Relaxed point defects in LaPtAuSn2 (P21/m)

Each is one defect in a periodic cell, named by the atoms that it adds and removes. Nearby atoms may have rearranged, and its site needn't be the most stable one. Unless it was free, the lattice is the bulk crystal's, which may come from another functional.

One La vacancy (Au12La11Pt12Sn24), relaxed in r2SCAN:
59
Lattice="-9.3332 0 -0.0156 -9.1853 0 -10.8094 -18.3705 -13.9554 -21.6188" pbc="T T T"
La -31.147 -12.792 -29.75
Sn -28.766 -12.792 -27.13
Sn -24.149 -12.792 -27.101
Sn -31.122 -10.449 -26.992
Pt -31.129 -12.792 -25.76
Pt -26.468 -12.792 -25.745
La -28.743 -10.472 -24.359
La -24.141 -10.47 -24.316
Sn -26.381 -8.096 -23.153
Sn -26.354 -12.792 -23.133
Sn -21.684 -12.792 -23.149
Sn -21.731 -8.191 -23.064
Au -23.999 -12.792 -21.718
Au -19.371 -12.792 -21.693
Au -26.697 -10.429 -21.736
Au -24.093 -8.217 -21.59
Au -19.386 -8.184 -21.609
Au -22.026 -10.498 -21.546
Sn -24.456 -10.587 -20.125
Sn -19.627 -10.536 -20.122
La -21.959 -8.164 -19.002
La -17.287 -8.142 -18.963
Pt -19.591 -5.815 -17.558
Pt -24.198 -10.413 -17.546
Pt -19.659 -10.398 -17.526
Pt -14.943 -5.815 -17.546
Sn -17.266 -10.508 -16.353
Sn -21.939 -5.815 -16.259
Sn -19.628 -8.108 -16.193
Sn -14.947 -8.121 -16.196
Sn -17.274 -5.815 -16.219
Sn -19.628 -3.522 -16.193
Sn -14.947 -3.509 -16.196
Pt -17.291 -8.182 -14.944
Pt -12.631 -8.11 -14.864
Pt -12.631 -3.519 -14.864
Pt -17.291 -3.448 -14.944
La -14.897 -5.815 -13.462
La -19.647 -5.815 -13.443
Sn -17.196 -3.534 -12.344
Sn -12.545 -3.439 -12.255
Au -12.829 -5.815 -10.859
Au -17.512 -1.201 -10.927
Au -17.494 -5.815 -10.819
Au -14.908 -3.412 -10.78
Au -10.201 -3.446 -10.8
Au -12.841 -1.132 -10.736
Sn -15.155 -5.815 -9.36
Sn -10.512 -5.815 -9.351
Sn -10.442 -1.093 -9.313
Sn -15.271 -1.043 -9.316
La -12.773 -3.466 -8.193
La -8.101 -3.487 -8.153
Pt -15.013 -1.217 -6.737
Pt -10.474 -1.232 -6.717
Sn -8.081 -1.121 -5.544
Sn -12.751 -1.18 -5.373
La -10.372 -1.157 -2.74
La -5.77 -1.159 -2.697

One Pt vacancy (Au12La12Pt11Sn24), relaxed in r2SCAN:
59
Lattice="-9.3332 0 -0.0156 -9.1853 0 -10.8094 -18.3705 -13.9554 -21.6188" pbc="T T T"
La -31.114 -12.792 -29.821
La -26.442 -12.792 -29.814
Sn -31.134 -10.521 -27.115
Sn -28.72 -12.792 -26.868
Sn -24.215 -12.792 -26.854
Sn -26.471 -10.563 -26.928
Pt -31.136 -12.792 -25.685
La -28.888 -10.425 -24.3
La -24.096 -10.417 -24.298
Sn -26.485 -12.792 -23.77
Sn -21.781 -8.108 -23.157
Sn -26.451 -8.173 -23.113
Sn -21.829 -12.792 -23.041
Au -24.372 -12.792 -21.811
Au -19.313 -12.792 -21.798
Au -26.577 -10.667 -21.796
Au -21.938 -10.437 -21.586
Au -24.109 -8.141 -21.631
Au -19.461 -8.145 -21.625
Sn -24.311 -10.486 -20.175
Sn -19.565 -10.492 -20.181
La -21.929 -8.169 -18.986
La -17.266 -8.139 -18.974
Pt -19.564 -10.549 -17.562
Pt -14.993 -10.545 -17.545
Pt -19.609 -5.815 -17.528
Pt -14.95 -5.815 -17.52
Sn -19.603 -8.181 -16.269
Sn -14.963 -8.177 -16.256
Sn -21.951 -5.815 -16.242
Sn -17.284 -5.815 -16.216
Pt -21.953 -8.175 -14.982
Pt -21.953 -3.455 -14.982
Pt -17.29 -8.158 -14.926
Pt -17.29 -3.472 -14.926
La -19.605 -5.815 -13.509
La -14.99 -5.815 -13.496
Sn -17.266 -3.456 -12.304
Sn -12.595 -3.522 -12.348
Au -17.391 -0.963 -10.987
Au -17.462 -5.815 -10.839
Au -12.788 -5.815 -10.804
Au -14.924 -3.488 -10.822
Au -10.276 -3.484 -10.816
Au -12.753 -1.193 -10.777
Sn -15.125 -1.143 -9.366
Sn -10.38 -1.138 -9.372
Sn -15.133 -5.815 -9.329
Sn -10.458 -5.815 -9.32
La -12.744 -3.46 -8.177
La -8.08 -3.49 -8.165
Pt -10.379 -1.081 -6.753
Pt -5.807 -1.085 -6.735
Sn -10.418 -3.449 -5.46
Sn -12.763 -1.108 -5.496
Sn -5.778 -3.452 -5.447
Sn -8.1 -1.066 -5.309
La -10.518 -1.204 -2.681
La -5.725 -1.213 -2.679

One Au vacancy (Au11La12Pt12Sn24), relaxed in r2SCAN:
59
Lattice="-9.3332 0 -0.0156 -9.1853 0 -10.8094 -18.3705 -13.9554 -21.6188" pbc="T T T"
La -31.09 -12.792 -29.783
La -26.493 -12.792 -29.729
Sn -28.805 -12.792 -26.979
Sn -24.119 -12.792 -26.984
Sn -31.117 -10.479 -27.034
Sn -26.453 -10.469 -27.023
Pt -26.468 -12.792 -25.693
Pt -21.803 -12.792 -25.651
La -28.794 -10.502 -24.252
La -24.108 -10.425 -24.275
Sn -26.279 -12.792 -23.078
Sn -26.387 -8.148 -23.093
Sn -21.719 -8.14 -23.079
Sn -21.852 -12.792 -23.03
Au -19.397 -12.792 -21.736
Au -26.583 -10.518 -21.607
Au -22.019 -10.505 -21.601
Au -24.064 -8.175 -21.567
Au -19.388 -8.171 -21.598
Sn -24.3 -10.56 -20.149
Sn -19.639 -10.489 -20.149
La -21.943 -8.151 -18.963
La -17.256 -8.152 -18.952
Pt -19.594 -10.483 -17.533
Pt -14.929 -10.475 -17.52
Pt -19.593 -5.815 -17.506
Pt -14.921 -5.815 -17.51
Sn -19.609 -8.155 -16.199
Sn -14.94 -8.144 -16.205
Sn -21.931 -5.815 -16.206
Sn -17.261 -5.815 -16.21
Sn -19.609 -3.475 -16.199
Sn -14.94 -3.485 -16.205
Pt -21.95 -8.155 -14.896
Pt -17.277 -8.146 -14.893
Pt -21.95 -3.474 -14.896
Pt -17.277 -3.483 -14.893
La -19.594 -5.815 -13.468
La -14.929 -5.815 -13.448
Sn -17.202 -3.481 -12.283
Sn -12.534 -3.49 -12.27
Au -17.492 -5.815 -10.818
Au -12.818 -5.815 -10.8
Au -14.879 -3.454 -10.757
Au -10.203 -3.459 -10.789
Au -17.397 -1.112 -10.798
Au -12.834 -1.124 -10.792
Sn -15.161 -5.815 -9.322
Sn -10.485 -5.815 -9.305
Sn -15.115 -1.07 -9.339
Sn -10.454 -1.14 -9.34
La -12.758 -3.479 -8.153
La -8.071 -3.478 -8.143
Pt -5.744 -1.154 -6.711
Pt -10.409 -1.146 -6.723
Sn -12.747 -1.15 -5.415
Sn -8.083 -1.16 -5.404
La -5.737 -1.204 -2.656
La -10.423 -1.128 -2.633

One Sn vacancy (Au12La12Pt12Sn23), relaxed in r2SCAN:
59
Lattice="-9.3332 0 -0.0156 -9.1853 0 -10.8094 -18.3705 -13.9554 -21.6188" pbc="T T T"
La -31.068 -12.792 -29.766
La -26.466 -12.792 -29.743
Sn -28.754 -12.792 -26.964
Sn -24.07 -12.792 -26.981
Sn -31.077 -10.485 -27.017
Sn -26.419 -10.477 -27.02
Pt -26.406 -12.792 -25.693
Pt -31.1 -12.792 -25.644
La -28.692 -10.513 -24.204
La -24.109 -10.507 -24.229
Sn -21.681 -8.152 -23.065
Sn -26.336 -8.14 -23.062
Au -26.105 -12.792 -23.041
Sn -21.667 -12.792 -23.011
Au -19.259 -12.792 -21.657
Au -22.028 -10.519 -21.614
Au -19.352 -8.137 -21.578
Au -26.604 -10.497 -21.547
Au -24.019 -8.156 -21.548
Sn -24.291 -10.55 -20.158
Sn -19.665 -10.465 -20.149
La -21.924 -8.151 -18.935
La -17.234 -8.138 -18.919
Pt -19.556 -10.489 -17.538
Pt -14.897 -10.488 -17.526
Pt -19.55 -5.815 -17.461
Pt -14.886 -5.815 -17.47
Sn -19.573 -8.168 -16.175
Sn -14.908 -8.161 -16.178
Sn -21.893 -5.815 -16.178
Sn -17.22 -5.815 -16.161
Sn -19.573 -3.461 -16.175
Sn -14.908 -3.468 -16.178
Pt -21.916 -8.164 -14.878
Pt -17.243 -8.164 -14.864
Pt -21.916 -3.465 -14.878
Pt -17.243 -3.465 -14.864
La -19.559 -5.815 -13.456
La -14.879 -5.815 -13.446
Sn -17.151 -3.489 -12.252
Sn -12.496 -3.477 -12.256
Au -17.456 -5.815 -10.773
Au -12.774 -5.815 -10.781
Au -10.167 -3.492 -10.768
Au -12.843 -1.11 -10.805
Au -14.834 -3.474 -10.739
Au -17.418 -1.132 -10.737
Sn -15.112 -5.815 -9.286
Sn -10.463 -5.815 -9.261
Sn -10.48 -1.164 -9.34
Sn -15.105 -1.08 -9.349
La -12.738 -3.478 -8.126
La -8.049 -3.491 -8.11
Pt -10.371 -1.14 -6.729
Pt -5.712 -1.142 -6.717
Sn -8.048 -1.153 -5.401
Sn -12.706 -1.144 -5.398
La -10.321 -1.116 -2.585
La -5.739 -1.122 -2.61
